Relaxed structures from a DFT study of Rh(acac)3 adsorbed on Rh(111) precovered with 0.6 acac per nm²

They can include metastable forms and reference structures, such as a clean host or a free molecule. Learned potentials proposed many of the starting structures, and made any amorphous part.

A slab (C20H28O8Rh101), relaxed in rev-vdW-DF2 with the first 50 atoms held:
157
Lattice="13.4753 0 0 -6.7377 11.67 0 0 0 27.5" pbc="T T F"
Rh 0 1.556 6
Rh 2.695 1.556 6
Rh 5.39 1.556 6
Rh 8.085 1.556 6
Rh 10.78 1.556 6
Rh -1.347 3.89 6
Rh 1.348 3.89 6
Rh 4.043 3.89 6
Rh 6.738 3.89 6
Rh 9.433 3.89 6
Rh -2.695 6.224 6
Rh 0 6.224 6
Rh 2.695 6.224 6
Rh 5.39 6.224 6
Rh 8.085 6.224 6
Rh -4.043 8.558 6
Rh -1.347 8.558 6
Rh 1.348 8.558 6
Rh 4.043 8.558 6
Rh 6.738 8.558 6
Rh -5.39 10.892 6
Rh -2.695 10.892 6
Rh 0 10.892 6
Rh 2.695 10.892 6
Rh 5.39 10.892 6
Rh 1.348 0.778 8.2
Rh 4.043 0.778 8.2
Rh 6.738 0.778 8.2
Rh 9.433 0.778 8.2
Rh 12.128 0.778 8.2
Rh 0 3.112 8.2
Rh 2.695 3.112 8.2
Rh 5.39 3.112 8.2
Rh 8.085 3.112 8.2
Rh 10.78 3.112 8.2
Rh -1.347 5.446 8.2
Rh 1.348 5.446 8.2
Rh 4.043 5.446 8.2
Rh 6.738 5.446 8.2
Rh 9.433 5.446 8.2
Rh -2.695 7.78 8.2
Rh 0 7.78 8.2
Rh 2.695 7.78 8.2
Rh 5.39 7.78 8.2
Rh 8.085 7.78 8.2
Rh -4.043 10.114 8.2
Rh -1.347 10.114 8.2
Rh 1.348 10.114 8.2
Rh 4.043 10.114 8.2
Rh 6.738 10.114 8.2
Rh 1.347 6.999 10.35
Rh 5.393 0.009 10.353
Rh -1.345 2.328 10.353
Rh 1.36 2.329 10.356
Rh 4.066 2.339 10.389
Rh 6.721 2.34 10.415
Rh 9.427 2.325 10.351
Rh 0.002 4.672 10.354
Rh 2.715 4.662 10.375
Rh 5.396 4.665 10.366
Rh 8.074 4.667 10.382
Rh 10.775 4.672 10.354
Rh -1.36 7.019 10.372
Rh 4.04 7.016 10.37
Rh 6.724 6.994 10.393
Rh 9.4 7.006 10.423
Rh -2.701 9.332 10.352
Rh -0.013 9.339 10.354
Rh 2.694 9.336 10.358
Rh 5.384 9.334 10.37
Rh 8.092 9.322 10.392
Rh -4.025 11.66 10.373
Rh 1.34 11.663 10.37
Rh 4.055 11.656 10.36
Rh 6.739 11.657 10.362
Rh 10.805 1.541 12.521
Rh -0.009 1.555 12.527
Rh 2.664 1.604 12.516
Rh 8.111 1.55 12.517
Rh -1.328 3.883 12.525
Rh 1.336 3.888 12.525
Rh 9.484 3.856 12.51
Rh -2.69 6.186 12.52
Rh -0.01 6.215 12.522
Rh 2.645 6.232 12.51
Rh 5.337 6.274 12.505
Rh 1.314 8.543 12.51
Rh 6.747 8.565 12.517
Rh -5.387 10.929 12.505
Rh 0.047 10.892 12.525
Rh 2.685 10.912 12.512
Rh 5.376 1.537 12.62
Rh 8.082 6.224 12.618
Rh -1.371 8.525 12.608
Rh -4.033 8.565 12.605
Rh 3.953 8.577 12.635
Rh -2.712 10.947 12.587
Rh 4.071 3.948 12.669
Rh 6.789 3.876 12.696
Rh 5.425 10.851 12.678
C -1.643 10.226 14.419
O 4.81 6.038 14.5
O 6.43 8.775 14.511
O 5.064 0.953 14.6
C 4.714 4.641 14.619
O -3.45 8.607 14.566
C -2.137 8.848 14.641
C 5.52 9.848 14.586
H 3.392 10.246 14.648
H -0.551 10.363 14.599
C -2.38 11.487 14.645
C 6.01 3.951 14.713
C 7.329 4.535 14.724
O 7.599 5.889 14.707
C 4.102 9.391 14.663
H 9.425 3.988 14.908
H 5.946 2.937 15.119
H 2.503 0.706 15.268
H 8.276 2.678 15.345
H 2.65 4.641 15.269
C 8.448 3.763 15.383
H 6.985 11.222 15.405
H -1.7 6.912 15.465
H -0.316 8.042 15.508
H 1.639 9.11 15.504
H -4.164 10.592 15.499
C -3.59 11.526 15.546
H 12.025 0.07 15.62
H 3.531 3.113 15.584
C 3.617 4.209 15.572
C -1.402 7.959 15.62
C 5.965 10.873 15.616
Rh 6.167 7.053 15.663
C 3.699 8.514 15.741
H 1.901 7.398 15.963
C 2.248 8.432 16.117
H 8.532 4.093 16.436
O 4.494 7.852 16.482
H 3.492 0.021 16.585
H 3.865 4.565 16.587
H 5.959 10.4 16.616
H -1.674 8.25 16.653
O 7.513 8.066 16.755
O 6.002 5.555 16.993
H 2.127 8.669 17.185
H -3.769 8.94 17.593
C 8.069 7.585 17.798
C 6.765 5.457 18.023
H 6.567 3.331 18.202
C 7.763 6.356 18.414
C -4.357 8.483 18.4
C 6.499 4.221 18.845
H -4.85 9.298 18.955
H -3.698 7.94 19.089
H 5.471 4.259 19.237
H 8.333 6.099 19.305
H 7.199 4.124 19.682

A slab (C20H28O8Rh101), relaxed in rev-vdW-DF2 with the first 50 atoms held:
157
Lattice="13.4753 0 0 -6.7377 11.67 0 0 0 27.5" pbc="T T F"
Rh 0 1.556 6
Rh 2.695 1.556 6
Rh 5.39 1.556 6
Rh 8.085 1.556 6
Rh 10.78 1.556 6
Rh -1.347 3.89 6
Rh 1.348 3.89 6
Rh 4.043 3.89 6
Rh 6.738 3.89 6
Rh 9.433 3.89 6
Rh -2.695 6.224 6
Rh 0 6.224 6
Rh 2.695 6.224 6
Rh 5.39 6.224 6
Rh 8.085 6.224 6
Rh -4.043 8.558 6
Rh -1.347 8.558 6
Rh 1.348 8.558 6
Rh 4.043 8.558 6
Rh 6.738 8.558 6
Rh -5.39 10.892 6
Rh -2.695 10.892 6
Rh 0 10.892 6
Rh 2.695 10.892 6
Rh 5.39 10.892 6
Rh 1.348 0.778 8.2
Rh 4.043 0.778 8.2
Rh 6.738 0.778 8.2
Rh 9.433 0.778 8.2
Rh 12.128 0.778 8.2
Rh 0 3.112 8.2
Rh 2.695 3.112 8.2
Rh 5.39 3.112 8.2
Rh 8.085 3.112 8.2
Rh 10.78 3.112 8.2
Rh -1.347 5.446 8.2
Rh 1.348 5.446 8.2
Rh 4.043 5.446 8.2
Rh 6.738 5.446 8.2
Rh 9.433 5.446 8.2
Rh -2.695 7.78 8.2
Rh 0 7.78 8.2
Rh 2.695 7.78 8.2
Rh 5.39 7.78 8.2
Rh 8.085 7.78 8.2
Rh -4.043 10.114 8.2
Rh -1.347 10.114 8.2
Rh 1.348 10.114 8.2
Rh 4.043 10.114 8.2
Rh 6.738 10.114 8.2
Rh 1.346 7.006 10.349
Rh 5.382 0.006 10.379
Rh -1.343 2.333 10.357
Rh 1.357 2.326 10.361
Rh 4.049 2.343 10.366
Rh 6.734 2.345 10.377
Rh 9.435 2.328 10.351
Rh -2.698 4.695 10.398
Rh 0.005 4.669 10.356
Rh 2.711 4.664 10.374
Rh 5.391 4.666 10.364
Rh 8.072 4.661 10.376
Rh -1.352 7.008 10.351
Rh 4.035 7.02 10.368
Rh 6.718 6.993 10.384
Rh 9.406 6.986 10.377
Rh -5.381 9.325 10.389
Rh -2.698 9.335 10.359
Rh 2.692 9.341 10.358
Rh 5.382 9.337 10.362
Rh -0.009 9.361 10.37
Rh -6.732 11.66 10.366
Rh -4.016 11.661 10.39
Rh 1.33 11.661 10.393
Rh 4.052 11.66 10.361
Rh 10.809 1.542 12.522
Rh 0.001 1.556 12.531
Rh 2.699 1.584 12.536
Rh 5.381 1.57 12.514
Rh 8.101 1.553 12.517
Rh 9.472 3.849 12.512
Rh -1.331 3.889 12.531
Rh 1.347 3.872 12.53
Rh 0.002 6.198 12.514
Rh 2.644 6.237 12.51
Rh 5.328 6.275 12.497
Rh -4.092 8.518 12.535
Rh 1.32 8.548 12.51
Rh 6.736 8.567 12.503
Rh -5.367 10.92 12.51
Rh 2.687 10.915 12.511
Rh -2.704 6.223 12.601
Rh 8.042 6.202 12.58
Rh -1.329 8.534 12.552
Rh 3.953 8.583 12.643
Rh -0.004 10.891 12.623
Rh 4.069 3.939 12.686
Rh 6.781 3.864 12.705
Rh -2.696 10.879 12.74
Rh 5.432 10.855 12.673
O -3.2 7.581 14.239
O 4.823 6.059 14.496
C -2.132 8.439 14.485
O 6.45 8.777 14.499
C 4.708 4.663 14.623
C -2.616 9.842 14.648
C 5.555 9.862 14.581
O -0.441 10.917 14.645
C 6.005 3.97 14.718
C 7.33 4.545 14.717
O 7.603 5.896 14.686
C 4.131 9.423 14.666
H 3.432 10.286 14.658
C -1.752 10.972 14.837
H 9.424 4.005 14.919
H -3.623 9.919 15.085
H 5.958 2.973 15.165
H -0.775 6.923 15.222
H 4.861 1.403 15.267
H 2.664 4.766 15.301
H 8.279 2.691 15.353
C 8.445 3.777 15.388
H -6.414 11.197 15.383
C -1.183 7.898 15.53
H 12.12 0.097 15.608
H 3.44 3.192 15.6
C 3.606 4.278 15.593
H 1.686 9.255 15.614
C 6.031 10.88 15.604
H 3.406 0.485 15.746
C 4.502 0.452 15.685
Rh 6.187 7.066 15.656
C 3.725 8.549 15.747
H -0.363 8.605 15.693
H 1.885 7.491 15.828
C 2.274 8.479 16.122
H 8.522 4.111 16.44
H -1.735 7.757 16.478
O 4.519 7.878 16.481
H 3.884 4.614 16.607
H 6.018 10.412 16.607
H 4.923 0.344 16.701
O 7.563 8.07 16.729
O 6.022 5.573 16.995
H 2.167 8.567 17.214
H -3.641 8.835 17.584
C 8.096 7.603 17.791
C 6.762 5.495 18.041
H 6.586 3.371 18.265
C 7.757 6.398 18.434
C -4.313 8.491 18.382
H -4.787 9.384 18.819
C 6.479 4.276 18.883
H 5.436 4.308 19.232
H -3.734 7.981 19.16
H 8.307 6.155 19.342
H 7.147 4.206 19.748

A slab (C20H28O8Rh101), relaxed in rev-vdW-DF2 with the first 50 atoms held:
157
Lattice="13.4753 0 0 -6.7377 11.67 0 0 0 27.5" pbc="T T F"
Rh 0 1.556 6
Rh 2.695 1.556 6
Rh 5.39 1.556 6
Rh 8.085 1.556 6
Rh 10.78 1.556 6
Rh -1.347 3.89 6
Rh 1.348 3.89 6
Rh 4.043 3.89 6
Rh 6.738 3.89 6
Rh 9.433 3.89 6
Rh -2.695 6.224 6
Rh 0 6.224 6
Rh 2.695 6.224 6
Rh 5.39 6.224 6
Rh 8.085 6.224 6
Rh -4.043 8.558 6
Rh -1.347 8.558 6
Rh 1.348 8.558 6
Rh 4.043 8.558 6
Rh 6.738 8.558 6
Rh -5.39 10.892 6
Rh -2.695 10.892 6
Rh 0 10.892 6
Rh 2.695 10.892 6
Rh 5.39 10.892 6
Rh 1.348 0.778 8.2
Rh 4.043 0.778 8.2
Rh 6.738 0.778 8.2
Rh 9.433 0.778 8.2
Rh 12.128 0.778 8.2
Rh 0 3.112 8.2
Rh 2.695 3.112 8.2
Rh 5.39 3.112 8.2
Rh 8.085 3.112 8.2
Rh 10.78 3.112 8.2
Rh -1.347 5.446 8.2
Rh 1.348 5.446 8.2
Rh 4.043 5.446 8.2
Rh 6.738 5.446 8.2
Rh 9.433 5.446 8.2
Rh -2.695 7.78 8.2
Rh 0 7.78 8.2
Rh 2.695 7.78 8.2
Rh 5.39 7.78 8.2
Rh 8.085 7.78 8.2
Rh -4.043 10.114 8.2
Rh -1.347 10.114 8.2
Rh 1.348 10.114 8.2
Rh 4.043 10.114 8.2
Rh 6.738 10.114 8.2
Rh 5.397 0.014 10.346
Rh 9.441 2.332 10.348
Rh 2.712 -0.001 10.365
Rh -1.338 2.328 10.358
Rh 1.355 2.329 10.361
Rh 4.051 2.346 10.361
Rh 6.741 2.351 10.372
Rh -2.7 4.697 10.391
Rh 0.001 4.675 10.358
Rh 2.709 4.665 10.374
Rh 5.391 4.666 10.36
Rh 8.073 4.667 10.373
Rh -1.358 7.022 10.377
Rh 1.344 7.004 10.353
Rh 4.03 7.017 10.366
Rh 6.712 6.989 10.384
Rh 9.402 7.011 10.417
Rh -2.701 9.337 10.362
Rh -0.02 9.334 10.374
Rh 2.689 9.338 10.358
Rh 5.378 9.335 10.364
Rh 8.092 9.318 10.395
Rh -6.712 11.645 10.41
Rh 1.35 11.667 10.356
Rh 4.063 11.657 10.363
Rh 0.006 1.548 12.539
Rh 8.097 1.547 12.515
Rh 10.805 1.539 12.52
Rh 2.704 1.608 12.525
Rh 5.394 1.554 12.514
Rh 9.47 3.842 12.508
Rh -1.337 3.888 12.529
Rh 1.335 3.881 12.53
Rh -0.001 6.209 12.518
Rh 2.637 6.234 12.512
Rh 5.315 6.261 12.5
Rh 6.698 8.549 12.499
Rh 1.307 8.561 12.521
Rh 0.019 10.917 12.517
Rh 2.676 10.92 12.514
Rh -2.715 6.2 12.568
Rh 8.026 6.188 12.584
Rh -4.12 8.498 12.607
Rh 3.934 8.577 12.64
Rh -5.359 10.916 12.576
Rh -2.663 10.949 12.568
Rh 4.062 3.93 12.674
Rh 6.774 3.853 12.698
Rh -1.333 8.601 12.703
Rh 5.409 10.847 12.674
O -3.2 7.336 14.316
O -4.417 9.899 14.274
O 4.79 6.016 14.499
O 6.403 8.734 14.491
C -3.169 10.401 14.532
C 4.684 4.618 14.618
C 5.52 9.826 14.586
C 5.979 3.922 14.708
C 7.303 4.501 14.713
O 7.57 5.856 14.686
C -2.077 8.01 14.657
C 4.096 9.389 14.669
C -2.042 9.454 14.664
H 3.391 10.249 14.66
H 9.401 3.98 14.915
H 5.919 2.913 15.131
H -0.872 6.274 15.101
H 2.828 0.653 15.172
H -1.178 9.886 15.178
H 8.27 2.653 15.337
H 2.63 4.655 15.29
C 8.424 3.74 15.382
H 1.625 9.015 15.438
H 7.037 11.118 15.432
C -3.182 11.565 15.504
H 12.099 0.06 15.613
H 4.548 0.364 15.572
H 3.474 3.118 15.611
C 3.592 4.211 15.59
C -1.156 7.234 15.565
C 5.995 10.831 15.623
Rh 6.157 7.025 15.652
C 3.699 8.512 15.748
H -0.252 7.804 15.797
C 2.253 8.458 16.148
H 1.931 7.406 16.178
H 8.496 4.067 16.436
H -1.693 7.008 16.505
O 4.493 7.839 16.48
H -3.485 11.206 16.506
H 3.856 4.57 16.6
H 5.941 10.36 16.623
O 7.553 8.02 16.7
O 6.003 5.537 17.001
H 2.135 8.874 17.162
H -3.498 8.575 17.401
C 8.145 7.526 17.715
C 6.785 5.443 18.016
C -4.195 8.375 18.229
H 6.566 3.324 18.252
C 7.82 6.319 18.363
H -4.588 9.347 18.564
C 6.508 4.231 18.871
H -3.66 7.897 19.057
H 8.412 6.056 19.239
H 5.482 4.29 19.265
H 7.211 4.146 19.708

A slab (C20H28O8Rh101), relaxed in rev-vdW-DF2 with the first 50 atoms held:
157
Lattice="13.4753 0 0 -6.7377 11.67 0 0 0 27.5" pbc="T T F"
Rh 0 1.556 6
Rh 2.695 1.556 6
Rh 5.39 1.556 6
Rh 8.085 1.556 6
Rh 10.78 1.556 6
Rh -1.347 3.89 6
Rh 1.348 3.89 6
Rh 4.043 3.89 6
Rh 6.738 3.89 6
Rh 9.433 3.89 6
Rh -2.695 6.224 6
Rh 0 6.224 6
Rh 2.695 6.224 6
Rh 5.39 6.224 6
Rh 8.085 6.224 6
Rh -4.043 8.558 6
Rh -1.347 8.558 6
Rh 1.348 8.558 6
Rh 4.043 8.558 6
Rh 6.738 8.558 6
Rh -5.39 10.892 6
Rh -2.695 10.892 6
Rh 0 10.892 6
Rh 2.695 10.892 6
Rh 5.39 10.892 6
Rh 1.348 0.778 8.2
Rh 4.043 0.778 8.2
Rh 6.738 0.778 8.2
Rh 9.433 0.778 8.2
Rh 12.128 0.778 8.2
Rh 0 3.112 8.2
Rh 2.695 3.112 8.2
Rh 5.39 3.112 8.2
Rh 8.085 3.112 8.2
Rh 10.78 3.112 8.2
Rh -1.347 5.446 8.2
Rh 1.348 5.446 8.2
Rh 4.043 5.446 8.2
Rh 6.738 5.446 8.2
Rh 9.433 5.446 8.2
Rh -2.695 7.78 8.2
Rh 0 7.78 8.2
Rh 2.695 7.78 8.2
Rh 5.39 7.78 8.2
Rh 8.085 7.78 8.2
Rh -4.043 10.114 8.2
Rh -1.347 10.114 8.2
Rh 1.348 10.114 8.2
Rh 4.043 10.114 8.2
Rh 6.738 10.114 8.2
Rh 10.781 0.009 10.349
Rh 2.7 4.66 10.348
Rh 4.045 7.001 10.343
Rh 0.009 0.001 10.368
Rh 5.385 0.007 10.394
Rh 8.075 0.01 10.365
Rh 1.357 2.334 10.368
Rh 4.07 2.315 10.387
Rh 6.743 2.329 10.351
Rh 9.431 2.339 10.35
Rh -1.346 2.351 10.369
Rh -0.008 4.668 10.364
Rh 5.408 4.654 10.367
Rh 8.094 4.673 10.352
Rh 10.773 4.67 10.378
Rh -4.037 6.991 10.447
Rh -1.349 7 10.423
Rh 1.337 7 10.36
Rh 6.765 6.994 10.37
Rh -5.379 9.329 10.358
Rh -2.701 9.326 10.38
Rh -0.022 9.33 10.38
Rh 2.685 9.341 10.352
Rh 5.394 9.336 10.351
Rh -4.028 11.66 10.363
Rh 2.698 1.55 12.525
Rh 10.791 1.55 12.515
Rh -0.002 1.567 12.525
Rh 1.362 3.858 12.52
Rh 4.026 3.893 12.513
Rh 9.46 3.871 12.519
Rh 2.72 6.238 12.497
Rh 5.346 6.251 12.499
Rh 1.37 8.572 12.521
Rh 4.03 8.577 12.519
Rh 6.688 8.574 12.511
Rh -5.429 10.919 12.525
Rh 0.022 10.877 12.513
Rh 2.712 10.895 12.523
Rh 5.374 10.902 12.524
Rh 8.088 1.523 12.581
Rh 5.395 1.558 12.628
Rh -1.363 3.933 12.639
Rh 6.706 3.939 12.577
Rh -2.688 6.234 12.599
Rh 0.078 6.222 12.628
Rh 8.041 6.218 12.614
Rh -4.128 8.573 12.606
Rh -1.329 8.565 12.61
Rh -2.678 10.848 12.646
C 7.837 3.293 14.377
H 8.925 3.489 14.546
O 6.116 1.601 14.564
C 7.42 1.894 14.615
H 0.781 4.418 14.619
C 7.048 4.511 14.636
C -1.34 4.814 14.603
C 0.076 5.281 14.588
O 7.7 5.672 14.57
O -2.298 5.836 14.631
O -1.784 8.953 14.628
C -4.157 9.506 14.561
C -2.744 9.975 14.602
H -4.854 10.38 14.585
H 2.666 5.774 14.928
H 6.726 9.067 14.98
H 3.668 0.329 15.299
H -1.005 2.782 15.293
H 5.184 5.335 15.302
C 0.621 6.363 15.379
C -4.706 8.479 15.43
H 1.292 11.667 15.444
H 9.294 1.26 15.52
H 10.788 3.352 15.478
H 5.31 3.554 15.517
C -1.633 3.651 15.543
C 8.215 1.069 15.606
C 5.857 4.503 15.563
C 2.104 6.399 15.644
H 2.477 7.431 15.604
C -2.474 11.113 15.569
H -1.417 11.399 15.56
C 7.299 8.509 15.741
H 6.919 7.485 15.824
O -0.044 7.243 16.01
Rh -2.041 7.404 15.972
O -4.038 7.611 16.067
H 7.888 1.33 16.63
H -1.428 3.96 16.581
H 6.22 4.667 16.595
H -2.753 10.792 16.586
H 2.279 6.007 16.662
H 7.168 9.022 16.711
O -2.276 5.956 17.345
O -1.782 8.848 17.34
C -2.277 6.178 18.606
C -1.797 8.633 18.602
H 9.965 4.511 19.133
H -1.773 4.193 19.244
C -2.046 7.408 19.238
H -0.523 10.258 19.157
H -2.248 10.646 19.189
C -2.549 4.949 19.438
C -1.513 9.863 19.427
H -2.056 7.412 20.326
H -2.573 5.174 20.51
H -1.541 9.653 20.502

A slab (C20H28O8Rh101), relaxed in rev-vdW-DF2 with the first 50 atoms held:
157
Lattice="13.4753 0 0 -6.7377 11.67 0 0 0 27.5" pbc="T T F"
Rh 0 1.556 6
Rh 2.695 1.556 6
Rh 5.39 1.556 6
Rh 8.085 1.556 6
Rh 10.78 1.556 6
Rh -1.347 3.89 6
Rh 1.348 3.89 6
Rh 4.043 3.89 6
Rh 6.738 3.89 6
Rh 9.433 3.89 6
Rh -2.695 6.224 6
Rh 0 6.224 6
Rh 2.695 6.224 6
Rh 5.39 6.224 6
Rh 8.085 6.224 6
Rh -4.043 8.558 6
Rh -1.347 8.558 6
Rh 1.348 8.558 6
Rh 4.043 8.558 6
Rh 6.738 8.558 6
Rh -5.39 10.892 6
Rh -2.695 10.892 6
Rh 0 10.892 6
Rh 2.695 10.892 6
Rh 5.39 10.892 6
Rh 1.348 0.778 8.2
Rh 4.043 0.778 8.2
Rh 6.738 0.778 8.2
Rh 9.433 0.778 8.2
Rh 12.128 0.778 8.2
Rh 0 3.112 8.2
Rh 2.695 3.112 8.2
Rh 5.39 3.112 8.2
Rh 8.085 3.112 8.2
Rh 10.78 3.112 8.2
Rh -1.347 5.446 8.2
Rh 1.348 5.446 8.2
Rh 4.043 5.446 8.2
Rh 6.738 5.446 8.2
Rh 9.433 5.446 8.2
Rh -2.695 7.78 8.2
Rh 0 7.78 8.2
Rh 2.695 7.78 8.2
Rh 5.39 7.78 8.2
Rh 8.085 7.78 8.2
Rh -4.043 10.114 8.2
Rh -1.347 10.114 8.2
Rh 1.348 10.114 8.2
Rh 4.043 10.114 8.2
Rh 6.738 10.114 8.2
Rh 5.398 -0.001 10.358
Rh -1.347 2.331 10.357
Rh 1.351 2.331 10.364
Rh 4.042 2.332 10.36
Rh 6.74 2.328 10.357
Rh 9.434 2.33 10.356
Rh -2.692 4.671 10.356
Rh 0.005 4.68 10.367
Rh 2.688 4.672 10.362
Rh 5.388 4.666 10.353
Rh 8.085 4.667 10.356
Rh -4.043 7.002 10.355
Rh -1.342 7.025 10.392
Rh 1.345 7.029 10.396
Rh 4.035 7.002 10.356
Rh 6.734 7.002 10.354
Rh -2.691 9.337 10.35
Rh 0.007 9.342 10.359
Rh 2.685 9.336 10.378
Rh 5.381 9.336 10.357
Rh 8.084 9.336 10.353
Rh -6.737 11.668 10.353
Rh -4.014 11.655 10.403
Rh 1.365 11.659 10.37
Rh 4.028 11.659 10.389
Rh 2.701 1.546 12.532
Rh -0.001 1.551 12.526
Rh 5.388 1.581 12.522
Rh 8.081 1.579 12.524
Rh 10.787 1.577 12.527
Rh -1.348 3.884 12.531
Rh 4.039 3.889 12.529
Rh 6.737 3.891 12.524
Rh 9.43 3.888 12.528
Rh -2.71 6.198 12.532
Rh -0.004 6.209 12.539
Rh 2.694 6.214 12.527
Rh 5.391 6.22 12.518
Rh 8.072 6.213 12.522
Rh -4.092 8.54 12.511
Rh -1.406 8.524 12.538
Rh 4.062 8.537 12.517
Rh 6.73 8.555 12.528
Rh -5.404 10.885 12.528
Rh 0.003 10.927 12.55
Rh 5.405 10.892 12.523
Rh 1.345 3.879 12.558
Rh -2.697 10.872 12.614
Rh 2.697 10.912 12.6
Rh 1.34 8.561 12.708
O -1.673 9.757 14.26
C -0.399 10.259 14.499
O 2.549 10.572 14.611
C 0.599 9.154 14.664
H -2.827 6.205 14.771
C 2.001 9.4 14.855
H -0.658 1.524 15.004
H 4.162 3.753 14.971
H 0.203 8.242 15.135
H 5.607 0.479 15.248
H 3.84 8.338 15.218
H 2.329 2.371 15.301
H 3.995 5.523 15.263
H -2.49 7.822 15.442
C -0.384 11.384 15.512
H 7.348 0.176 15.564
H 0.744 0.653 15.674
C 3.835 4.524 15.693
C -2.926 6.842 15.684
C 2.835 8.445 15.664
H 2.364 7.462 15.782
C -0.05 1.371 15.922
C 1.763 3.112 15.87
H -3.995 6.953 15.904
C 2.401 4.34 16.109
C 0.505 2.696 16.362
H -0.642 10.971 16.506
H 4.476 4.441 16.588
O -0.91 6.03 16.561
H 12.756 0.959 16.688
O 1.897 5.356 16.712
H 2.975 8.888 16.668
C -2.165 6.176 16.792
O -0.24 3.345 17.172
Rh 0.292 5.135 17.902
C -2.867 5.781 17.943
H 9.538 5.977 17.942
O 0.678 6.974 18.601
H 1.878 9.229 18.982
O 1.539 4.171 19.142
C -2.341 5.188 19.099
O -1.115 4.88 19.302
C 1.558 7.176 19.508
C 1.722 8.626 19.888
C 2.29 4.807 19.962
H 3.761 3.257 20.118
H 9.188 5.17 20.062
C 2.335 6.199 20.154
C 10.22 4.853 20.25
H 10.241 3.767 20.424
H 0.794 8.985 20.358
H 2.557 8.782 20.58
C 3.185 3.916 20.785
H 3.041 6.559 20.899
H -2.885 5.336 21.166
H 2.564 3.268 21.422
H 3.872 4.489 21.417

A slab (C20H28O8Rh101), relaxed in rev-vdW-DF2 with the first 50 atoms held:
157
Lattice="13.4753 0 0 -6.7377 11.67 0 0 0 27.5" pbc="T T F"
Rh 0 1.556 6
Rh 2.695 1.556 6
Rh 5.39 1.556 6
Rh 8.085 1.556 6
Rh 10.78 1.556 6
Rh -1.347 3.89 6
Rh 1.348 3.89 6
Rh 4.043 3.89 6
Rh 6.738 3.89 6
Rh 9.433 3.89 6
Rh -2.695 6.224 6
Rh 0 6.224 6
Rh 2.695 6.224 6
Rh 5.39 6.224 6
Rh 8.085 6.224 6
Rh -4.043 8.558 6
Rh -1.347 8.558 6
Rh 1.348 8.558 6
Rh 4.043 8.558 6
Rh 6.738 8.558 6
Rh -5.39 10.892 6
Rh -2.695 10.892 6
Rh 0 10.892 6
Rh 2.695 10.892 6
Rh 5.39 10.892 6
Rh 1.348 0.778 8.2
Rh 4.043 0.778 8.2
Rh 6.738 0.778 8.2
Rh 9.433 0.778 8.2
Rh 12.128 0.778 8.2
Rh 0 3.112 8.2
Rh 2.695 3.112 8.2
Rh 5.39 3.112 8.2
Rh 8.085 3.112 8.2
Rh 10.78 3.112 8.2
Rh -1.347 5.446 8.2
Rh 1.348 5.446 8.2
Rh 4.043 5.446 8.2
Rh 6.738 5.446 8.2
Rh 9.433 5.446 8.2
Rh -2.695 7.78 8.2
Rh 0 7.78 8.2
Rh 2.695 7.78 8.2
Rh 5.39 7.78 8.2
Rh 8.085 7.78 8.2
Rh -4.043 10.114 8.2
Rh -1.347 10.114 8.2
Rh 1.348 10.114 8.2
Rh 4.043 10.114 8.2
Rh 6.738 10.114 8.2
Rh 2.696 0.001 10.347
Rh 1.351 11.66 10.34
Rh 5.389 0.003 10.357
Rh 10.766 0.004 10.38
Rh 13.469 0 10.351
Rh 1.347 2.335 10.357
Rh 4.047 2.347 10.365
Rh 6.723 2.342 10.383
Rh 9.417 2.326 10.389
Rh 12.103 2.325 10.374
Rh -0.003 4.664 10.353
Rh 2.712 4.664 10.369
Rh 5.395 4.689 10.392
Rh 8.082 4.686 10.443
Rh 10.752 4.651 10.383
Rh -1.355 6.99 10.352
Rh 1.358 7.002 10.354
Rh 4.047 7.007 10.352
Rh 6.745 7.006 10.36
Rh 9.422 6.997 10.379
Rh -5.377 9.327 10.36
Rh -2.706 9.325 10.376
Rh 0.005 9.335 10.351
Rh 2.722 9.341 10.423
Rh 5.39 9.343 10.358
Rh 8.029 1.513 12.493
Rh 0.005 1.559 12.519
Rh 2.658 1.553 12.52
Rh -1.302 3.916 12.512
Rh 1.363 3.887 12.52
Rh 6.736 3.884 12.535
Rh -2.664 6.216 12.518
Rh 0.011 6.232 12.526
Rh 2.665 6.204 12.515
Rh 5.339 6.231 12.535
Rh -1.333 8.539 12.518
Rh 1.336 8.549 12.532
Rh 6.74 8.605 12.547
Rh -0.023 10.842 12.502
Rh -5.4 10.915 12.514
Rh -2.704 10.883 12.501
Rh 5.402 10.913 12.514
Rh 5.329 1.487 12.62
Rh 9.425 3.872 12.618
Rh 4.042 8.549 12.602
Rh -4.037 8.591 12.578
Rh 10.814 1.595 12.714
Rh 4.089 3.877 12.672
Rh 8.1 6.265 12.693
Rh 2.693 10.928 12.654
O 5.11 7.406 14.288
O 7.948 0.904 14.477
O 6.377 3.656 14.536
C 6.371 7.94 14.504
C 9.11 0.117 14.605
H 3.559 1.789 14.617
C 4.661 1.957 14.637
C 4.989 3.413 14.595
O -4.206 8.409 14.618
C 10.348 0.902 14.717
C 10.485 2.341 14.745
O 9.428 3.229 14.741
C 7.417 6.878 14.668
C 8.799 7.209 14.865
H -1.497 3.9 14.979
H 11.198 0.352 15.137
H 7.069 5.938 15.122
H -2.741 6.343 15.198
H 5.597 9.82 15.226
H 1.318 10.004 15.22
H -0.913 2.258 15.388
C 11.694 2.931 15.435
H 4.516 5.36 15.444
H -3.097 11.299 15.376
C 6.356 9.075 15.509
C 2.177 10.612 15.544
H 3.218 4.141 15.607
C 4.306 4.297 15.627
C 9.724 6.313 15.643
H 7.339 9.561 15.564
H 3.067 9.966 15.558
C 5.203 1.109 15.68
Rh 7.701 2.531 15.688
H 9.378 5.277 15.692
H -1.484 10.649 15.772
C -2.195 11.463 15.983
O 6.172 1.427 16.443
H 11.435 3.135 16.491
H 6.092 8.669 16.505
H 4.69 4.028 16.63
H 1.981 10.989 16.562
H -3.661 6.726 16.665
O 7.403 4.141 16.872
O 8.917 1.622 17.01
H -2.443 11.415 17.055
C 7.955 4.291 18.015
H 7.641 6.411 18.025
C 9.257 2.151 18.128
H 11.123 1.121 18.345
C 8.842 3.392 18.632
C 7.564 5.564 18.721
C 10.206 1.296 18.93
H 6.509 5.495 19.032
H 9.747 0.313 19.113
H 9.234 3.679 19.606
H 8.183 5.753 19.606
H 10.471 1.759 19.887
